Relaxed crystal structures

Pr2NBr2Cl (Ibam), relaxed in r2SCAN+rVV10:
{"group": "Ibam", "cell": {"a": 6.825, "b": 14.231, "c": 6.216}, "sites": [["Pr", "8j", 0.179, 0.0893, 0], ["N", "4a", 0, 0, 0.25], ["Br", "8j", 0.2073, 0.8062, 0], ["Cl", "4b", 0.5, 0, 0.25]]}

PrTaO4 (P21/c), relaxed in r2SCAN+rVV10:
{"group": "P2_1/c", "cell": {"a": 7.589, "b": 5.526, "c": 7.746, "beta": 100.52}, "sites": [["Pr", "4e", 0.1555, 0.2245, 0.4022], ["Ta", "4e", 0.3334, 0.7323, 0.198], ["O", "4e", 0.1169, 0.5151, 0.1695], ["O", "4e", 0.1664, 0.5119, 0.6325], ["O", "4e", 0.3346, 0.6559, 0.946], ["O", "4e", 0.4419, 0.0913, 0.7961]]}

PrVO4 (P21/c), relaxed in r2SCAN+rVV10:
{"group": "P2_1/c", "cell": {"a": 6.653, "b": 7.209, "c": 8.312, "beta": 125.92}, "sites": [["Pr", "4e", 0.1743, 0.1552, 0.2767], ["V", "4e", 0.3162, 0.6645, 0.1998], ["O", "4e", 0.1134, 0.6538, 0.613], ["O", "4e", 0.1804, 0.0032, 0.7543], ["O", "4e", 0.3458, 0.6057, 0.0173], ["O", "4e", 0.3849, 0.2199, 0.1148]]}

PrSF (P4/nmm), relaxed in r2SCAN+rVV10:
{"group": "P4/nmm", "origin": 2, "cell": {"a": 3.975, "c": 6.937}, "sites": [["Pr", "2c", 0.25, 0.25, 0.2282], ["S", "2c", 0.25, 0.25, 0.6497], ["F", "2a", 0.75, 0.25, 0]]}

PrOBr (P4/nmm), relaxed in r2SCAN+rVV10:
{"group": "P4/nmm", "origin": 2, "cell": {"a": 4.108, "c": 7.364}, "sites": [["Pr", "2c", 0.25, 0.25, 0.1613], ["O", "2a", 0.75, 0.25, 0], ["Br", "2c", 0.25, 0.25, 0.636]]}

Pr3Si2O7Cl3 (P21), relaxed in r2SCAN+rVV10:
{"group": "P2_1", "cell": {"a": 5.307, "b": 12.072, "c": 7.935, "beta": 110.71}, "sites": [["Pr", "2a", 0.1096, 0, 0.0813], ["Pr", "2a", 0.1773, 0.4791, 0.4698], ["Pr", "2a", 0.3592, 0.7559, 0.7976], ["Si", "2a", 0.2197, 0.164, 0.4352], ["Si", "2a", 0.4288, 0.0519, 0.8175], ["O", "2a", 0.0469, 0.5952, 0.6923], ["O", "2a", 0.1299, 0.2907, 0.4006], ["O", "2a", 0.2212, 0.9489, 0.8041], ["O", "2a", 0.2533, 0.1245, 0.6392], ["O", "2a", 0.2853, 0.5132, 0.1931], ["O", "2a", 0.4432, 0.1127, 0.0003], ["O", "2a", 0.4694, 0.1252, 0.3764], ["Cl", "2a", 0.018, 0.7543, 0.0066], ["Cl", "2a", 0.2853, 0.8778, 0.4421], ["Cl", "2a", 0.3747, 0.3813, 0.8334]]}

PrNbO4 (C2/c), relaxed in r2SCAN+rVV10:
{"group": "C2/c", "cell": {"a": 7.304, "b": 11.391, "c": 5.192, "beta": 131.33}, "sites": [["Pr", "4e", 0, 0.129, 0.25], ["Nb", "4e", 0, 0.606, 0.25], ["O", "8f", 0.151, 0.2933, 0.6605], ["O", "8f", 0.2394, 0.4671, 0.1859]]}

PrPO4 (P21/c), relaxed in r2SCAN+rVV10:
{"group": "P2_1/c", "cell": {"a": 6.435, "b": 7.006, "c": 8.198, "beta": 126.51}, "sites": [["Pr", "4e", 0.1793, 0.1587, 0.2807], ["P", "4e", 0.3106, 0.6634, 0.1968], ["O", "4e", 0.1179, 0.6673, 0.6194], ["O", "4e", 0.1955, 0.5061, 0.2516], ["O", "4e", 0.3325, 0.6073, 0.0258], ["O", "4e", 0.4122, 0.2138, 0.1254]]}

KPrF4 (Pnma), relaxed in r2SCAN+rVV10:
{"group": "Pnma", "cell": {"a": 6.231, "b": 3.765, "c": 15.437}, "sites": [["K", "4c", 0.2223, 0.25, 0.2026], ["Pr", "4c", 0.2517, 0.25, 0.9384], ["F", "4c", 0.0051, 0.25, 0.0598], ["F", "4c", 0.0874, 0.25, 0.8033], ["F", "4c", 0.1009, 0.25, 0.3642], ["F", "4c", 0.1386, 0.25, 0.5377]]}
